Relaxed point defects in SrCd2As2 (P-3m1)

Each is one defect in a periodic cell, named by the atoms that it adds and removes. Nearby atoms may have rearranged, and its site needn't be the most stable one. Unless it was free, the lattice is the bulk crystal's, which may come from another functional.

One Sr vacancy (As24Cd24Sr11), relaxed in r2SCAN+rVV10:
59
Lattice="8.9085 0 -7.4007 -4.4543 7.715 -7.4007 0 0 22.2022" pbc="T T T"
Cd 2.214 6.429 -10.154
As 4.449 5.15 -9.265
Sr 2.227 3.858 -7.401
Sr -0.026 7.706 -7.406
As 4.471 2.575 -5.563
As -2.215 6.417 -5.543
As 2.227 6.418 -5.536
Cd 6.735 1.262 -4.752
Cd -0.024 5.128 -4.662
Cd 4.467 5.138 -4.681
Cd -2.22 6.418 -2.753
Cd 4.456 2.543 -2.739
Cd 2.229 6.415 -2.72
Cd 0.006 2.514 -2.649
As 2.244 1.29 -1.858
As 6.69 1.287 -1.865
As 4.464 5.138 -1.864
As 0.011 5.13 -1.838
Sr -2.206 3.84 -0.005
Sr 2.222 3.831 0.005
As 4.448 2.556 1.838
As 0.004 2.589 1.858
As -2.218 6.435 1.864
As 2.23 6.437 1.865
Cd 2.18 1.252 2.649
Cd 6.67 1.278 2.72
Cd 0.025 5.131 2.739
Cd 4.448 5.132 2.753
Cd 0.006 2.583 4.648
Cd 4.429 2.584 4.662
Cd -2.216 6.437 4.681
Cd 2.275 6.463 4.752
As 2.224 1.278 5.536
As 6.672 1.28 5.536
As 4.45 5.126 5.543
As 0.006 5.159 5.563
Sr 0 0 7.392
Sr 4.454 0 7.401
Sr -2.227 3.858 7.401
Sr 2.232 3.884 7.396
Sr 6.661 3.875 7.406
As 4.443 2.585 9.239
As -0.01 2.577 9.265
As -2.236 6.428 9.265
As 2.21 6.425 9.259
Cd 4.449 5.201 10.05
Cd 2.226 1.3 10.12
Cd -0.002 5.172 10.14
Cd 6.675 1.297 10.154
Cd -0.013 2.577 12.082
Cd 4.478 2.587 12.063
Cd -2.28 6.453 12.153
As 2.227 1.297 12.937
As 6.669 1.298 12.944
As -0.017 5.14 12.963
Sr 0 0 14.81
Sr 4.48 0.009 14.806
As 0.005 2.565 16.666
Cd 2.24 1.286 17.555
